Relaxed point defects in CuZr2N3 (R-3m)

Each is one defect in a periodic cell, named by the atoms that it adds and removes. Nearby atoms may have rearranged, and its site needn't be the most stable one. Unless it was free, the lattice is the bulk crystal's, which may come from another functional.

N in place of one Zr atom (Cu9N28Zr17, charge -4, atomic moments summing to 0.7 μB), loosely relaxed in r2SCAN:
54
Lattice="-1.6597 -4.7911 8.3155 -3.3194 -3.8329 -8.3155 4.979 -8.6239 0" pbc="T T T"
N 0.014 -9.589 -8.275
N 1.643 -12.498 -8.237
N -1.667 -6.698 -8.194
N 1.664 -10.522 -6.008
N 0.031 -7.714 -5.958
N -1.657 -4.798 -5.942
Cu 2.204 -10.189 -4.268
Cu -3.279 -7.737 -4.123
Cu 0.06 -7.655 -4.119
Cu -1.43 -4.676 -4.137
N 0.733 -11.015 -2.94
N -0.225 -13.597 -2.383
N 1.837 -10.525 -2.429
N -1.511 -4.91 -2.354
N -1.809 -10.559 -2.293
N -3.32 -7.699 -2.292
N 0.01 -7.732 -2.278
Zr 0.039 -15.295 -1.425
Zr -1.584 -12.471 -1.448
Zr 0.025 -9.696 -1.409
Zr 3.335 -9.62 -1.355
Zr -1.684 -6.668 -1.426
Zr 1.661 -6.73 -1.443
Zr -0.077 -3.852 -1.426
Zr -3.308 -9.598 -1.327
N 1.666 -8.643 0.045
N -0.009 -5.76 0.029
N -0.106 -11.437 0.084
N -1.663 -8.677 0.064
N -3.303 -5.904 0.085
N -1.542 -2.818 0.123
Zr 0.037 -13.416 1.326
Zr -1.67 -4.793 1.335
Zr 1.679 -10.575 1.37
Zr 0.005 -7.695 1.446
Zr 3.339 -7.678 1.444
Zr 1.671 -4.776 1.446
Zr -1.64 -10.561 1.481
Zr -3.302 -7.668 1.466
Zr 0.002 -1.94 1.484
N 1.675 -12.477 2.306
N 3.299 -9.578 2.332
N 1.669 -6.72 2.339
N 0.042 -9.588 2.363
N -1.623 -6.698 2.352
N -0.002 -3.89 2.362
Cu 3.106 -9.527 4.147
Cu 1.613 -12.575 4.171
Cu 0.033 -9.558 4.207
Cu -1.749 -6.793 4.193
Cu 1.54 -6.829 4.182
N 1.648 -12.495 6.03
N -1.64 -6.712 6.04
N -0.015 -9.594 6.055

N in place of one Zr atom (Cu9N28Zr17, charge -6, atomic moments summing to 0.7 μB), loosely relaxed in r2SCAN:
54
Lattice="-1.6597 -4.7911 8.3155 -3.3194 -3.8329 -8.3155 4.979 -8.6239 0" pbc="T T T"
N -1.668 -6.716 -8.231
N 1.629 -10.589 -6.069
N -0.024 -7.765 -5.933
N -1.667 -4.793 -5.943
Cu 1.493 -10.3 -4.299
Cu -1.567 -10.637 -4.149
Cu 0.156 -7.644 -4.115
Cu -1.4 -4.756 -4.146
N 1.647 -9.924 -2.549
N -0.18 -13.52 -2.436
N -1.529 -4.885 -2.358
N -1.706 -10.559 -2.314
N -3.331 -7.709 -2.284
N -0.08 -7.628 -2.294
Zr 0.012 -15.261 -1.473
N 1.609 -10.941 -1.519
Zr 1.655 -6.79 -1.501
Zr -1.6 -12.502 -1.442
Zr -3.333 -9.615 -1.35
Zr -0.045 -9.634 -1.375
Zr -1.704 -6.631 -1.417
Zr -0.077 -3.867 -1.401
Zr 3.324 -9.663 -1.35
N -1.656 -14.366 -0.01
N 1.638 -8.506 0.005
N -0.004 -5.771 0.019
N 0.006 -0.065 0.043
N -1.678 -8.677 0.06
N -3.317 -5.897 0.097
N -1.383 -2.943 0.141
N -0.285 -11.547 0.161
Zr 1.683 -10.66 0.954
Zr 0.01 -13.405 1.336
Zr -1.669 -4.777 1.343
Zr 3.304 -7.752 1.404
Zr -3.304 -7.675 1.434
Zr 0.014 -7.716 1.426
Zr 1.658 -4.817 1.394
Zr -1.624 -10.595 1.54
Zr 0.005 -1.972 1.497
N 1.655 -12.477 2.245
N 0.077 -9.62 2.299
N 3.25 -9.644 2.25
N -1.633 -6.742 2.345
N 1.673 -6.734 2.327
N 0.028 -3.914 2.382
Cu 1.56 -12.425 4.109
Cu 3.112 -9.538 4.075
Cu -0.02 -9.711 4.155
Cu -1.624 -6.779 4.176
Cu -0.007 -3.946 4.203
N 1.711 -12.432 5.966
N -0.008 -9.606 6.014
N -1.634 -6.719 6.004

Cu in place of one N atom (Cu10N26Zr18, charge +2), loosely relaxed in r2SCAN:
54
Lattice="-1.6597 -4.7911 8.3155 -3.3194 -3.8329 -8.3155 4.979 -8.6239 0" pbc="T T T"
N 1.668 -10.526 -6.01
N -1.642 -4.797 -5.991
N 0.063 -7.656 -5.943
Cu -1.627 -10.568 -4.166
Cu 1.764 -10.441 -4.175
Cu -1.705 -4.759 -4.154
Cu -0.184 -7.879 -4.111
N -0.002 -13.421 -2.337
N -1.668 -10.533 -2.324
N 1.668 -10.531 -2.339
N -3.318 -7.665 -2.321
N 0.011 -7.657 -2.298
N -1.651 -4.792 -2.317
Zr -0.003 -15.349 -1.485
Zr 1.663 -12.454 -1.463
Zr -1.645 -12.446 -1.469
Zr 0.001 -9.594 -1.47
Zr 3.336 -9.565 -1.485
Zr -3.324 -9.576 -1.405
Zr -1.652 -6.712 -1.444
Zr 1.684 -6.718 -1.424
Zr 0.012 -3.833 -1.444
N -1.628 -14.358 0.027
N 1.657 -14.336 0.043
N -3.309 -11.492 0.014
N 0.031 -11.511 -0.007
N 3.288 -11.513 0.045
N 1.664 -8.654 0.03
N -4.974 -8.624 -0.004
N -1.656 -8.631 0.012
N -0.032 -5.728 0.033
Zr -0.035 -13.499 1.292
Zr 1.719 -10.461 1.284
Zr -1.54 -4.855 1.348
Zr -1.688 -10.52 1.376
Zr -3.312 -7.668 1.442
Zr 3.339 -7.674 1.447
Zr 0.008 -1.914 1.444
Zr 0.006 -7.705 1.483
Zr 1.7 -4.77 1.482
N 3.313 -9.59 2.306
N -1.637 -6.704 2.324
N 1.669 -6.708 2.31
N 0.012 -3.849 2.324
N 0.027 -9.634 2.372
Cu 0.11 -11.552 3.211
Cu 1.957 -12.684 4.019
Cu 3.307 -9.66 4.142
Cu 0.086 -9.301 4.204
Cu -1.719 -6.599 4.154
Cu -0.12 -3.846 4.155
N 1.646 -12.448 5.933
N 0 -9.592 6.017
N -1.657 -6.706 5.994

Cu in place of one N atom (Cu10N26Zr18, charge +4), loosely relaxed in r2SCAN:
54
Lattice="-1.6597 -4.7911 8.3155 -3.3194 -3.8329 -8.3155 4.979 -8.6239 0" pbc="T T T"
N 1.645 -10.514 -6.027
N 0.015 -7.704 -6.024
N -1.683 -4.821 -6.042
Cu 0.187 -13.237 -4.248
Cu 1.544 -10.665 -4.2
Cu -1.557 -10.514 -4.204
Cu -3.205 -7.721 -4.218
Cu -0.167 -7.744 -4.198
Cu -1.626 -4.787 -4.205
N -0.054 -13.467 -2.42
N -1.689 -10.567 -2.364
N 1.639 -10.562 -2.367
N -3.348 -7.695 -2.38
N 0.007 -7.67 -2.366
N -1.675 -4.817 -2.373
Zr 1.631 -12.487 -1.52
Zr -1.693 -12.436 -1.481
Zr -0.043 -9.604 -1.531
Zr 3.306 -9.603 -1.528
Zr -1.674 -6.758 -1.53
Zr 0.006 -3.862 -1.546
Zr 0.031 -15.386 -1.429
Zr -3.333 -9.609 -1.422
Zr 1.625 -6.766 -1.437
N -1.636 -14.372 0.01
N 1.626 -14.358 -0.013
N 0.004 -11.548 -0.014
N 3.26 -11.544 -0.018
N 1.641 -8.677 -0.027
N -1.685 -8.642 -0.044
N -0.049 -5.756 -0.029
Zr -0.154 -13.505 1.238
Zr 1.645 -10.398 1.198
Zr -1.541 -4.884 1.176
Zr -1.677 -10.565 1.399
Zr -3.34 -7.682 1.415
Zr -0.042 -7.695 1.436
Zr -0.032 -1.937 1.377
Zr 3.315 -7.683 1.46
Zr 1.646 -4.793 1.452
N 0.02 -9.624 2.265
N 3.269 -9.626 2.261
N -1.675 -6.672 2.282
N 1.634 -6.73 2.279
N -0.066 -3.878 2.277
Cu -0.296 -9.456 4.065
Cu -1.666 -6.816 4.106
Cu 2.746 -13.059 4.403
Cu 1.632 -10.702 4.864
N 1.631 -12.452 5.845
N 0.007 -9.663 5.89
N -1.685 -6.728 5.939
N -0.017 -7.695 8.256
N -1.672 -4.811 8.266

Cu in place of one N atom (Cu10N26Zr18, charge -2), loosely relaxed in r2SCAN:
54
Lattice="-1.6597 -4.7911 8.3155 -3.3194 -3.8329 -8.3155 4.979 -8.6239 0" pbc="T T T"
N 1.645 -12.447 -8.295
N 1.713 -10.533 -5.99
N -1.641 -4.788 -6.017
N -0.012 -7.63 -5.927
Cu 1.833 -10.276 -4.156
Cu -1.617 -4.828 -4.183
Cu -0.218 -7.82 -4.103
N -1.673 -10.537 -2.361
N 0.002 -13.424 -2.327
N 1.665 -10.545 -2.327
N -3.332 -7.681 -2.346
N -0.005 -7.68 -2.29
N -1.675 -4.791 -2.343
Zr -3.333 -9.595 -1.459
Zr -0.027 -15.347 -1.443
Zr -1.637 -12.45 -1.404
Zr 1.669 -12.475 -1.402
Zr -0.001 -9.624 -1.401
Zr 3.3 -9.589 -1.405
Zr -1.676 -6.717 -1.443
Zr 1.669 -6.724 -1.401
Zr -0.021 -3.837 -1.416
N -1.643 -14.379 0.007
N -3.298 -11.491 -0.014
N 0.009 -11.494 -0.049
N -1.646 -8.63 -0.013
N 1.662 -8.614 -0.002
N -3.282 -5.76 -0.003
N 0.016 -5.739 -0.033
N -1.621 -2.891 -0.019
Zr 0.07 -13.417 1.39
Zr 1.714 -10.587 1.385
Zr -1.656 -10.529 1.395
Zr -3.285 -7.662 1.389
Zr 0.038 -7.72 1.412
Zr -1.585 -4.826 1.425
Zr 1.722 -4.781 1.419
Zr 0.03 -1.919 1.405
Zr 3.379 -7.679 1.454
N 3.346 -9.609 2.323
N -1.634 -6.737 2.299
N 1.691 -6.715 2.29
N 0.056 -3.825 2.295
N -0.052 -9.567 2.397
Cu 0.098 -11.531 3.265
Cu 2.06 -12.688 4.002
Cu 1.61 -6.645 4.123
Cu -1.691 -6.427 4.126
Cu -0.262 -3.939 4.122
Cu 3.185 -9.843 4.155
Cu 0.014 -9.294 4.219
N 1.656 -12.459 5.96
N 0.009 -9.574 6.026
N -1.659 -6.698 5.968

Cu in place of one N atom (Cu10N26Zr18, charge -4), loosely relaxed in r2SCAN:
54
Lattice="-1.6597 -4.7911 8.3155 -3.3194 -3.8329 -8.3155 4.979 -8.6239 0" pbc="T T T"
N 1.652 -12.445 -8.278
N -1.647 -6.717 -8.295
N 1.689 -10.537 -6
N -1.64 -4.796 -6.019
N 0.009 -7.658 -5.895
Cu 1.874 -10.258 -4.182
Cu -1.589 -4.765 -4.186
Cu -0.169 -7.922 -4.08
N -0.01 -13.438 -2.362
N 1.679 -10.531 -2.362
N -1.651 -4.795 -2.354
N -1.698 -10.524 -2.348
N -3.344 -7.685 -2.347
N -0.01 -7.664 -2.284
Zr -3.329 -9.575 -1.457
Zr 3.289 -9.577 -1.46
Zr -0.021 -15.304 -1.434
Zr -1.619 -12.451 -1.377
Zr 0.006 -9.627 -1.383
Zr -1.7 -6.67 -1.393
Zr 1.637 -6.702 -1.403
Zr -0.052 -3.832 -1.42
Zr 1.613 -12.449 -1.284
N -0.029 -11.471 -0.069
N -1.65 -14.357 0.015
N -1.641 -8.623 0.011
N 1.652 -8.641 0.011
N -3.262 -5.802 -0.02
N -0.012 -5.741 -0.023
N -1.602 -2.89 -0.026
Zr 0.073 -13.403 1.294
Zr -1.599 -10.562 1.318
Zr 1.694 -10.576 1.318
Zr -3.277 -7.674 1.408
Zr 0.026 -7.712 1.434
Zr -1.615 -4.81 1.395
Zr 1.732 -4.767 1.449
Zr 0.05 -1.927 1.404
Zr 3.386 -7.689 1.456
N 3.341 -9.615 2.307
N -1.626 -6.731 2.31
N 1.692 -6.718 2.286
N 0.031 -3.831 2.309
N 0.007 -9.573 2.405
Cu 0.085 -11.545 3.22
Cu 2.029 -12.683 4.023
Cu 3.159 -9.883 4.131
Cu 1.608 -6.668 4.13
Cu -1.722 -6.436 4.133
Cu -0.281 -3.961 4.131
Cu 0.133 -9.305 4.229
N 1.646 -12.449 5.976
N -0.003 -9.567 6.032
N -1.656 -6.684 5.974

Cu in place of one N atom (Cu10N26Zr18, charge +3, atomic moments summing to 0.6 μB), loosely relaxed in r2SCAN:
54
Lattice="-1.6597 -4.7911 8.3155 -3.3194 -3.8329 -8.3155 4.979 -8.6239 0" pbc="T T T"
N 1.669 -10.54 -6.037
N 0.037 -7.706 -6.026
N -1.659 -4.823 -6.038
Cu 0.195 -13.283 -4.24
Cu -1.544 -10.546 -4.201
Cu 1.661 -10.545 -4.202
Cu 0.026 -7.786 -4.193
Cu -1.63 -4.771 -4.202
N -0.039 -13.463 -2.413
N -1.665 -10.575 -2.362
N 1.658 -10.568 -2.364
N -3.332 -7.702 -2.377
N 0.025 -7.682 -2.353
N -1.663 -4.818 -2.369
Zr 0.043 -15.392 -1.453
Zr 1.653 -12.491 -1.502
Zr -1.667 -12.442 -1.461
Zr -0.017 -9.613 -1.516
Zr 3.325 -9.595 -1.524
Zr -1.66 -6.756 -1.519
Zr 0.014 -3.87 -1.514
Zr -3.315 -9.612 -1.446
Zr 1.628 -6.77 -1.388
N -1.627 -14.382 0.004
N 1.649 -14.38 -0.032
N 0.023 -11.549 -0.007
N 3.279 -11.543 -0.022
N 1.658 -8.681 -0.015
N -1.669 -8.647 -0.046
N -0.028 -5.767 -0.021
Zr -1.556 -4.867 1.249
Zr -0.093 -13.5 1.284
Zr 1.664 -10.437 1.261
Zr -1.659 -10.568 1.401
Zr -3.316 -7.697 1.394
Zr -0.022 -7.699 1.438
Zr 3.335 -7.689 1.436
Zr -0.002 -1.947 1.377
Zr 1.663 -4.796 1.462
N 0.028 -9.624 2.276
N 3.305 -9.624 2.261
N -1.658 -6.702 2.279
N 1.659 -6.738 2.282
N -0.032 -3.87 2.277
Cu 2.037 -12.98 4.004
Cu -0.291 -9.443 4.077
Cu -1.716 -6.639 4.111
Cu -0.241 -3.93 4.102
Cu 1.596 -10.694 4.906
N 1.631 -12.46 5.848
N 0.014 -9.654 5.906
N -1.67 -6.736 5.95
N 0.004 -7.703 8.268
N -1.658 -4.815 8.259

Cu in place of one N atom (Cu10N26Zr18, charge +1, atomic moments summing to 0.6 μB), loosely relaxed in r2SCAN:
54
Lattice="-1.6597 -4.7911 8.3155 -3.3194 -3.8329 -8.3155 4.979 -8.6239 0" pbc="T T T"
N 1.677 -10.528 -6.009
N -1.641 -4.798 -5.999
N 0.065 -7.651 -5.943
Cu 1.779 -10.419 -4.173
Cu -1.709 -4.756 -4.162
Cu -0.182 -7.887 -4.11
N 0 -13.42 -2.335
N -1.67 -10.531 -2.34
N 1.666 -10.535 -2.337
N -3.319 -7.668 -2.333
N 0.005 -7.661 -2.296
N -1.653 -4.792 -2.326
Zr -0.001 -15.346 -1.467
Zr 1.669 -12.458 -1.454
Zr -1.642 -12.447 -1.457
Zr 0.002 -9.599 -1.456
Zr 3.334 -9.571 -1.465
Zr -3.319 -9.58 -1.433
Zr -1.66 -6.706 -1.426
Zr 1.672 -6.714 -1.409
Zr 0.001 -3.832 -1.425
N -1.631 -14.357 0.032
N -3.31 -11.493 0.008
N 0.013 -11.499 -0.025
N -4.973 -8.625 -0.001
N -1.655 -8.629 0.006
N 1.661 -8.65 0.03
N -3.311 -5.743 0.013
N -0.017 -5.737 0.028
N -1.656 -2.878 0.01
Zr -0.001 -13.481 1.317
Zr 1.719 -10.496 1.311
Zr -1.685 -10.52 1.373
Zr -3.312 -7.67 1.426
Zr 3.342 -7.674 1.442
Zr -1.595 -4.822 1.396
Zr 0.011 -1.912 1.424
Zr 0.003 -7.701 1.465
Zr 1.697 -4.77 1.468
N 3.32 -9.597 2.305
N -1.647 -6.711 2.314
N 1.672 -6.71 2.301
N 0.013 -3.836 2.313
N 0.022 -9.637 2.372
Cu 0.11 -11.552 3.231
Cu 1.963 -12.688 4.056
Cu 3.283 -9.691 4.142
Cu 1.669 -6.716 4.138
Cu -1.715 -6.583 4.144
Cu -0.128 -3.858 4.144
Cu 0.101 -9.302 4.205
N 1.653 -12.451 5.965
N 0.002 -9.585 6.019
N -1.655 -6.704 5.982

Cu in place of one N atom (Cu10N26Zr18, charge -1, atomic moments summing to 0.7 μB), loosely relaxed in r2SCAN:
54
Lattice="-1.6597 -4.7911 8.3155 -3.3194 -3.8329 -8.3155 4.979 -8.6239 0" pbc="T T T"
N 1.651 -12.448 -8.299
N 1.697 -10.529 -5.999
N -1.641 -4.792 -6.012
N 0.038 -7.635 -5.935
Cu 1.833 -10.269 -4.168
Cu -1.615 -4.823 -4.177
Cu -0.185 -7.854 -4.105
N -1.681 -10.528 -2.356
N 0 -13.423 -2.338
N 1.664 -10.539 -2.341
N -3.327 -7.675 -2.345
N -0.007 -7.669 -2.29
N -1.669 -4.792 -2.338
Zr -0.021 -15.344 -1.451
Zr -3.33 -9.587 -1.456
Zr 1.663 -12.465 -1.43
Zr -1.639 -12.447 -1.431
Zr 0 -9.616 -1.424
Zr 3.308 -9.582 -1.427
Zr -1.676 -6.707 -1.427
Zr 1.665 -6.721 -1.4
Zr -0.023 -3.834 -1.409
N -0.003 -11.489 -0.06
N -1.644 -14.364 0.019
N -3.302 -11.493 -0.003
N -1.649 -8.628 -0.002
N 1.654 -8.623 0.012
N -3.292 -5.756 0.001
N 0.015 -5.747 -0.009
N -1.629 -2.883 -0.014
Zr 0.032 -13.448 1.348
Zr -1.673 -10.521 1.391
Zr 1.715 -10.545 1.352
Zr -3.297 -7.666 1.401
Zr 0.023 -7.704 1.436
Zr -1.606 -4.811 1.435
Zr 1.707 -4.777 1.443
Zr 0.023 -1.913 1.405
Zr 3.362 -7.677 1.451
N 3.338 -9.604 2.315
N -1.648 -6.733 2.306
N 1.682 -6.71 2.298
N 0.041 -3.817 2.303
N -0.016 -9.614 2.386
Cu 0.132 -11.566 3.266
Cu 2.068 -12.697 4.046
Cu 3.179 -9.849 4.145
Cu 1.588 -6.637 4.129
Cu -1.672 -6.474 4.131
Cu -0.209 -3.937 4.129
Cu 0.056 -9.316 4.213
N 1.656 -12.455 5.969
N 0 -9.575 6.026
N -1.657 -6.699 5.969

Cu in place of one N atom (Cu10N26Zr18, charge -3, atomic moments summing to 0.7 μB), loosely relaxed in r2SCAN:
54
Lattice="-1.6597 -4.7911 8.3155 -3.3194 -3.8329 -8.3155 4.979 -8.6239 0" pbc="T T T"
N 1.652 -12.446 -8.286
N 1.698 -10.538 -5.989
N -1.635 -4.789 -6.016
N -0.001 -7.639 -5.917
Cu 1.851 -10.251 -4.163
Cu -1.6 -4.825 -4.181
Cu -0.203 -7.856 -4.095
N -1.691 -10.53 -2.359
N -3.337 -7.685 -2.35
N -0.004 -13.427 -2.331
N 1.672 -10.546 -2.339
N -0.012 -7.671 -2.288
N -1.673 -4.782 -2.345
Zr -3.338 -9.583 -1.463
Zr -0.022 -15.333 -1.436
Zr -1.642 -12.448 -1.406
Zr -0.007 -9.626 -1.403
Zr 3.294 -9.585 -1.431
Zr -1.694 -6.692 -1.41
Zr 1.655 -6.722 -1.405
Zr -0.042 -3.834 -1.418
Zr 1.64 -12.469 -1.335
N -0.024 -11.476 -0.062
N -1.648 -14.367 0.002
N -3.298 -11.5 0.003
N -1.638 -8.633 0.001
N 1.657 -8.63 -0.003
N -3.267 -5.789 -0.018
N 0.008 -5.744 -0.037
N -1.611 -2.885 -0.021
Zr 0.087 -13.415 1.346
Zr 1.716 -10.58 1.366
Zr -1.635 -10.538 1.364
Zr -3.273 -7.662 1.399
Zr 0.039 -7.714 1.419
Zr -1.605 -4.823 1.408
Zr 1.727 -4.775 1.439
Zr 0.05 -1.919 1.411
Zr 3.388 -7.682 1.461
N 3.348 -9.61 2.325
N -1.623 -6.743 2.304
N 1.696 -6.718 2.289
N 0.049 -3.822 2.297
N -0.033 -9.571 2.397
Cu 0.092 -11.542 3.233
Cu 2.057 -12.669 4.014
Cu 1.593 -6.634 4.124
Cu -1.688 -6.418 4.127
Cu -0.262 -3.957 4.121
Cu 3.162 -9.884 4.154
Cu 0.055 -9.308 4.221
N 1.655 -12.456 5.965
N -0.001 -9.571 6.029
N -1.656 -6.695 5.967

Cu in place of one Zr atom (Cu10N27Zr17, charge -3), loosely relaxed in r2SCAN:
54
Lattice="-1.6597 -4.7911 8.3155 -3.3194 -3.8329 -8.3155 4.979 -8.6239 0" pbc="T T T"
N -1.658 -6.687 -8.254
N -3.309 -3.842 -8.273
N 1.634 -10.518 -6.009
N 0.007 -7.707 -5.959
N -1.662 -4.792 -5.954
Cu 1.612 -10.399 -4.186
Cu -1.63 -10.554 -4.145
Cu -3.273 -7.671 -4.124
Cu 0.02 -7.699 -4.116
Cu -1.523 -4.875 -4.141
N -0.065 -13.458 -2.355
Cu 1.662 -12.453 -2.426
N 1.663 -10.458 -2.362
N -1.675 -10.533 -2.303
N -3.317 -7.685 -2.288
N -0.012 -7.673 -2.271
N -1.597 -4.827 -2.327
Zr 0.043 -15.285 -1.418
Zr -1.584 -12.46 -1.42
Zr 0.041 -9.645 -1.424
Zr 3.303 -9.642 -1.422
Zr -1.684 -6.654 -1.415
Zr 1.666 -6.709 -1.443
Zr -0.055 -3.836 -1.415
Zr -3.303 -9.59 -1.343
N -1.65 -14.361 0.01
N 1.653 -8.643 0.005
N -0.021 -5.738 0.021
N -0.126 -11.427 0.103
N -1.678 -8.639 0.064
N -3.323 -5.893 0.098
N -1.538 -2.801 0.095
Zr 0.02 -13.396 1.343
Zr 1.659 -10.568 1.343
Zr -1.684 -4.775 1.349
Zr -0.015 -7.673 1.446
Zr 3.326 -7.672 1.428
Zr 1.656 -4.773 1.447
Zr -1.647 -10.548 1.485
Zr -3.314 -7.654 1.466
Zr -0.01 -1.928 1.465
N 1.663 -12.459 2.299
N 3.289 -9.571 2.311
N 1.666 -6.71 2.323
N 0.04 -9.569 2.353
N -1.631 -6.683 2.354
N -0.006 -3.87 2.357
Cu 3.185 -9.609 4.136
Cu 1.613 -12.435 4.158
Cu 0.04 -9.587 4.196
Cu -1.633 -6.739 4.19
N 1.656 -12.455 6.013
N 0.001 -9.57 6.041
N -1.641 -6.7 6.025

Cu in place of one Zr atom (Cu10N27Zr17, charge -2, atomic moments summing to 0.9 μB), loosely relaxed in r2SCAN:
54
Lattice="-1.6597 -4.7911 8.3155 -3.3194 -3.8329 -8.3155 4.979 -8.6239 0" pbc="T T T"
N -1.655 -6.704 -8.267
N -3.312 -3.839 -8.281
N 1.642 -10.521 -6.006
N 0.018 -7.704 -5.97
N -1.644 -4.803 -5.939
Cu 1.602 -10.35 -4.188
Cu -1.662 -10.539 -4.146
Cu -3.27 -7.714 -4.129
Cu 0.026 -7.713 -4.125
Cu -1.578 -4.846 -4.118
N -0.03 -13.467 -2.361
N 1.685 -10.463 -2.368
Cu 1.579 -12.39 -2.331
N -1.655 -10.544 -2.302
N -3.314 -7.694 -2.292
N -0.017 -7.665 -2.281
N -1.705 -4.77 -2.306
Zr 0.046 -15.322 -1.405
Zr -1.596 -12.467 -1.413
Zr 0.04 -9.627 -1.411
Zr 3.333 -9.625 -1.404
Zr -1.693 -6.674 -1.41
Zr 1.665 -6.708 -1.445
Zr -0.049 -3.822 -1.41
Zr -3.291 -9.6 -1.342
N -1.648 -14.369 0.001
N -1.662 -8.634 0.047
N 1.662 -8.638 0.005
N -0.023 -5.738 0.003
N -0.122 -11.43 0.072
N -3.316 -5.911 0.09
N -1.521 -2.799 0.086
Zr 0.029 -13.405 1.339
Zr 1.665 -10.571 1.343
Zr -0.006 -7.678 1.449
Zr 3.327 -7.671 1.434
Zr -1.686 -4.779 1.354
Zr 1.666 -4.781 1.446
Zr -1.642 -10.55 1.472
Zr -3.31 -7.656 1.467
Zr -0.005 -1.931 1.466
N 1.663 -12.459 2.292
N 0.041 -9.579 2.347
N 3.294 -9.577 2.313
N 1.669 -6.713 2.323
N -1.625 -6.689 2.351
N 0.001 -3.873 2.35
Cu 3.141 -9.622 4.134
Cu 1.621 -12.44 4.151
Cu 0.052 -9.584 4.192
Cu -1.593 -6.725 4.188
N 1.662 -12.455 6.007
N -0.009 -9.568 6.034
N -1.636 -6.701 6.024

Zr in place of one N atom (Cu9N26Zr19, charge +1), loosely relaxed in r2SCAN:
54
Lattice="-1.6597 -4.7911 8.3155 -3.3194 -3.8329 -8.3155 4.979 -8.6239 0" pbc="T T T"
N 0.03 -7.625 -6.024
N -1.649 -4.745 -6.032
N 1.776 -10.497 -5.832
Cu 0.314 -7.723 -4.194
Cu -1.695 -4.741 -4.196
Cu 0.838 -10.797 -4.143
N 1.78 -10.496 -2.495
N 0.007 -13.385 -2.355
N -1.692 -10.538 -2.352
N -3.341 -7.641 -2.356
N 0.005 -7.633 -2.365
N -1.669 -4.77 -2.361
Zr -0.056 -15.336 -1.53
Zr 1.662 -12.432 -1.454
Zr -3.363 -9.582 -1.526
Zr 0.014 -9.574 -1.516
Zr -1.664 -6.705 -1.479
Zr -1.655 -12.456 -1.427
Zr 1.649 -6.702 -1.43
Zr -0.027 -3.835 -1.419
Zr 3.304 -9.549 -1.243
N 0.018 -11.44 -0.052
N -1.627 -14.374 0.004
N 3.332 -11.469 -0.02
N -1.654 -8.576 -0.045
N 1.665 -8.623 -0.035
N -3.29 -5.702 0.021
N -0.028 -5.722 -0.009
Zr 1.633 -10.414 1.329
Zr -3.31 -7.667 1.284
Zr -0.006 -13.367 1.396
Zr -1.656 -10.501 1.378
Zr -0.035 -7.596 1.449
Zr 1.679 -4.752 1.413
Zr -1.635 -4.747 1.358
Zr 3.384 -7.576 1.451
Zr 0.003 -1.899 1.46
N 0.001 -9.585 2.3
N 3.305 -9.545 2.287
N 1.678 -6.668 2.29
N -0.005 -3.829 2.309
N -1.804 -6.696 2.551
Cu 1.491 -12.126 3.884
Zr 1.73 -14.743 4.066
Cu 0.15 -9.561 4.131
Cu 3.21 -9.512 4.121
Cu 1.664 -6.787 4.126
Cu -0.176 -3.826 4.13
Cu -0.775 -7.086 4.159
N 1.663 -12.519 5.819
N -1.762 -6.649 5.765
N 0.003 -9.562 5.966
N 3.298 -13.378 8.296
N -0.023 -7.64 8.273

Zr in place of one N atom (Cu9N26Zr19, charge +3), loosely relaxed in r2SCAN:
54
Lattice="-1.6597 -4.7911 8.3155 -3.3194 -3.8329 -8.3155 4.979 -8.6239 0" pbc="T T T"
N 0.028 -7.637 -6.032
N -1.645 -4.75 -6.03
N 1.758 -10.499 -5.818
Cu 0.213 -7.64 -4.202
Cu -1.704 -4.754 -4.192
Cu 0.892 -10.979 -4.134
N 1.766 -10.49 -2.492
N -1.682 -10.516 -2.375
N -3.326 -7.644 -2.358
N 0.007 -7.637 -2.367
N -1.663 -4.758 -2.358
N -0.003 -13.39 -2.349
Zr -0.032 -15.335 -1.532
Zr 1.664 -12.434 -1.45
Zr -3.342 -9.56 -1.495
Zr 0.012 -9.554 -1.497
Zr -1.666 -6.686 -1.479
Zr 1.667 -6.722 -1.493
Zr -1.665 -12.438 -1.449
Zr -0.019 -3.82 -1.435
Zr 3.318 -9.555 -1.245
N -1.595 -14.37 0.004
N 1.673 -14.32 0.024
N 0.015 -11.45 -0.041
N 3.332 -11.472 -0.01
N -1.654 -8.588 -0.047
N 1.638 -8.615 -0.031
N -0.038 -5.71 0.002
Zr 1.643 -10.403 1.349
Zr -3.317 -7.664 1.32
Zr -0.013 -13.378 1.364
Zr -1.655 -10.507 1.397
Zr -0.052 -7.604 1.407
Zr 3.367 -7.591 1.438
Zr 1.666 -4.753 1.416
Zr -1.643 -4.735 1.388
Zr 0.006 -1.895 1.454
N 0.009 -9.544 2.302
N 3.303 -9.538 2.304
N 1.666 -6.683 2.28
N -0.001 -3.82 2.299
N -1.755 -6.677 2.515
Cu 1.532 -12.143 3.848
Zr 1.692 -14.745 4.141
Cu 0.113 -9.605 4.13
Cu 3.241 -9.552 4.129
Cu 1.676 -6.731 4.111
Cu -0.102 -3.78 4.127
Cu -0.816 -7.102 4.174
N 1.655 -12.53 5.809
N -1.78 -6.636 5.772
N -0.002 -9.575 5.97
N 3.307 -13.381 8.299
N -0.019 -7.63 8.264
